Relaxed crystal structures

Ca3Mn2Ge3O12 (I41/a), relaxed in r2SCAN+U:
{"group": "I4_1/a", "origin": 2, "cell": {"a": 12.323, "c": 12.369}, "sites": [["Ca", "8e", 0, 0.25, 0.3722], ["Ca", "16f", 0.1251, 0.0027, 0.7503], ["Mn", "8c", 0, 0, 0], ["Mn", "8d", 0, 0, 0.5], ["Ge", "4a", 0, 0.25, 0.125], ["Ge", "4b", 0, 0.25, 0.625], ["Ge", "16f", 0.1251, 0.4962, 0.7583], ["O", "16f", 0.0321, 0.4459, 0.8564], ["O", "16f", 0.0357, 0.0501, 0.3377], ["O", "16f", 0.0482, 0.1492, 0.0358], ["O", "16f", 0.0521, 0.3467, 0.5326], ["O", "16f", 0.1438, 0.0373, 0.5455], ["O", "16f", 0.1623, 0.4696, 0.0599]]}

Sr2MnReO6 (P21/c), relaxed in r2SCAN+U:
{"group": "P2_1/n", "cell": {"a": 5.649, "b": 5.65, "c": 8.014, "beta": 90.42}, "sites": [["Sr", "4e", 0.997, 0.0264, 0.251], ["Mn", "2c", 0, 0.5, 0], ["Re", "2b", 0.5, 0, 0], ["O", "4e", 0.0585, 0.49, 0.2631], ["O", "4e", 0.7048, 0.2708, 0.0324], ["O", "4e", 0.2356, 0.202, 0.9724]]}

Sr3Mn2Re2O12 (P21), relaxed in r2SCAN+U:
{"group": "P2_1", "cell": {"a": 5.497, "b": 5.489, "c": 16.746, "beta": 89.94}, "sites": [["Sr", "2a", 0.7487, 0.968, 0.2389], ["Sr", "2a", 0.2537, 0.4684, 0.239], ["Sr", "2a", 0.7464, 0.9868, 0.4999], ["Re", "2a", 0.7505, 0.4685, 0.1212], ["Mn", "2a", 0.2466, 0.9686, 0.105], ["Mn", "2a", 0.7512, 0.4696, 0.3694], ["Re", "2a", 0.2485, 0.966, 0.3756], ["O", "2a", 0.7667, 0.4691, 0.0168], ["O", "2a", 0.5161, 0.2292, 0.1345], ["O", "2a", 0.9877, 0.7062, 0.1414], ["O", "2a", 0.5131, 0.7051, 0.1346], ["O", "2a", 0.9893, 0.2327, 0.1414], ["O", "2a", 0.7307, 0.4693, 0.2501], ["O", "2a", 0.2746, 0.973, 0.2664], ["O", "2a", 0.4381, 0.2462, 0.3872], ["O", "2a", 0.0745, 0.6718, 0.3724], ["O", "2a", 0.5323, 0.7765, 0.3876], ["O", "2a", 0.9592, 0.1423, 0.3726], ["O", "2a", 0.7846, 0.462, 0.5081]]}

Sr6Mn5Re6O32 (R-3), relaxed in r2SCAN+U:
{"group": "R-3", "cell": {"a": 5.659, "c": 74.994}, "sites": [["Sr", "6c", 0, 0, 0.6819], ["Sr", "6c", 0, 0, 0.0483], ["Sr", "6c", 0, 0, 0.4116], ["Mn", "3a", 0, 0, 0], ["Mn", "6c", 0, 0, 0.7319], ["Mn", "6c", 0, 0, 0.4552], ["Re", "6c", 0, 0, 0.3641], ["Re", "6c", 0, 0, 0.0929], ["Re", "6c", 0, 0, 0.8128], ["O", "6c", 0, 0, 0.8356], ["O", "18f", 0.1287, 0.361, 0.0153], ["O", "18f", 0.5362, 0.9809, 0.0439], ["O", "18f", 0.791, 0.7053, 0.075], ["O", "18f", 0.2074, 0.3173, 0.1041], ["O", "18f", 0.4456, 0.0076, 0.1383]]}

Sr6Mn5Re6O32 (R-3), relaxed in r2SCAN:
{"group": "R-3", "cell": {"a": 5.611, "c": 74.783}, "sites": [["Sr", "6c", 0, 0, 0.6818], ["Sr", "6c", 0, 0, 0.0478], ["Sr", "6c", 0, 0, 0.4111], ["Mn", "3a", 0, 0, 0], ["Mn", "6c", 0, 0, 0.7312], ["Mn", "6c", 0, 0, 0.4549], ["Re", "6c", 0, 0, 0.3643], ["Re", "6c", 0, 0, 0.0929], ["Re", "6c", 0, 0, 0.8126], ["O", "6c", 0, 0, 0.8354], ["O", "18f", 0.1299, 0.3569, 0.0154], ["O", "18f", 0.5372, 0.9867, 0.0441], ["O", "18f", 0.7985, 0.6986, 0.0749], ["O", "18f", 0.2059, 0.3215, 0.104], ["O", "18f", 0.4412, 0.0054, 0.138]]}

Sr10Mn7Re8O44 (P-3), relaxed in r2SCAN+U:
{"group": "P-3", "cell": {"a": 5.67, "c": 34.094}, "sites": [["Sr", "2d", "2/3", "1/3", 0.0335], ["Sr", "2c", 0, 0, 0.1014], ["Sr", "2d", "1/3", "2/3", 0.1685], ["Sr", "2d", "2/3", "1/3", 0.2402], ["Sr", "2c", 0, 0, 0.3059], ["Mn", "1a", 0, 0, 0], ["Mn", "2d", "2/3", "1/3", 0.1347], ["Mn", "2d", "1/3", "2/3", 0.2773], ["Mn", "2c", 0, 0, 0.4017], ["Re", "2d", "1/3", "2/3", 0.0669], ["Re", "2c", 0, 0, 0.2015], ["Re", "2d", "2/3", "1/3", 0.3381], ["Re", "2d", "1/3", "2/3", 0.4551], ["O", "2d", "1/3", "2/3", 0.5052], ["O", "6g", 0.1237, 0.3534, 0.0348], ["O", "6g", 0.5424, 0.9818, 0.0984], ["O", "6g", 0.7944, 0.6952, 0.167], ["O", "6g", 0.2033, 0.3149, 0.2301], ["O", "6g", 0.4577, 0.0389, 0.2988], ["O", "6g", 0.8731, 0.6503, 0.3626], ["O", "6g", 0.1148, 0.341, 0.4378]]}

Sr10Mn7Re8O44 (P-3), relaxed in r2SCAN+U:
{"group": "P-3", "cell": {"a": 5.582, "c": 36.304}, "sites": [["Sr", "2d", "2/3", "1/3", 0.0324], ["Sr", "2c", 0, 0, 0.0974], ["Sr", "2d", "1/3", "2/3", 0.1601], ["Sr", "2d", "2/3", "1/3", 0.2271], ["Sr", "2c", 0, 0, 0.3909], ["Mn", "1a", 0, 0, 0], ["Mn", "2d", "2/3", "1/3", 0.1285], ["Mn", "2d", "1/3", "2/3", 0.2637], ["Mn", "2c", 0, 0, 0.2968], ["Re", "2d", "1/3", "2/3", 0.0636], ["Re", "2c", 0, 0, 0.1925], ["Re", "2d", "2/3", "1/3", 0.3192], ["Re", "2d", "1/3", "2/3", 0.4514], ["O", "2d", "1/3", "2/3", 0.4983], ["O", "6g", 0.1267, 0.3509, 0.0333], ["O", "6g", 0.539, 0.9846, 0.0937], ["O", "6g", 0.7955, 0.6921, 0.1596], ["O", "6g", 0.2064, 0.322, 0.2185], ["O", "6g", 0.3971, 0.0509, 0.2832], ["O", "6g", 0.9052, 0.6439, 0.3426], ["O", "6g", 0.0551, 0.3647, 0.4345]]}

Sr10Mn7Re8O44 (R-3), relaxed in r2SCAN+U:
{"group": "R-3", "cell": {"a": 5.585, "c": 103.548}, "sites": [["Sr", "6c", 0, 0, 0.3447], ["Sr", "6c", 0, 0, 0.0341], ["Sr", "6c", 0, 0, 0.7228], ["Sr", "6c", 0, 0, 0.413], ["Sr", "6c", 0, 0, 0.137], ["Mn", "3a", 0, 0, 0], ["Mn", "6c", 0, 0, 0.3784], ["Mn", "6c", 0, 0, 0.7591], ["Mn", "6c", 0, 0, 0.104], ["Re", "6c", 0, 0, 0.689], ["Re", "6c", 0, 0, 0.0675], ["Re", "6c", 0, 0, 0.4452], ["Re", "6c", 0, 0, 0.8201], ["O", "6c", 0, 0, 0.8369], ["O", "18f", 0.8734, 0.6489, 0.0117], ["O", "18f", 0.461, 0.0156, 0.0328], ["O", "18f", 0.2044, 0.3077, 0.0559], ["O", "18f", 0.7938, 0.6782, 0.0766], ["O", "18f", 0.6023, 0.9493, 0.0993], ["O", "18f", 0.097, 0.3548, 0.1201], ["O", "18f", 0.9873, 0.5683, 0.1473]]}
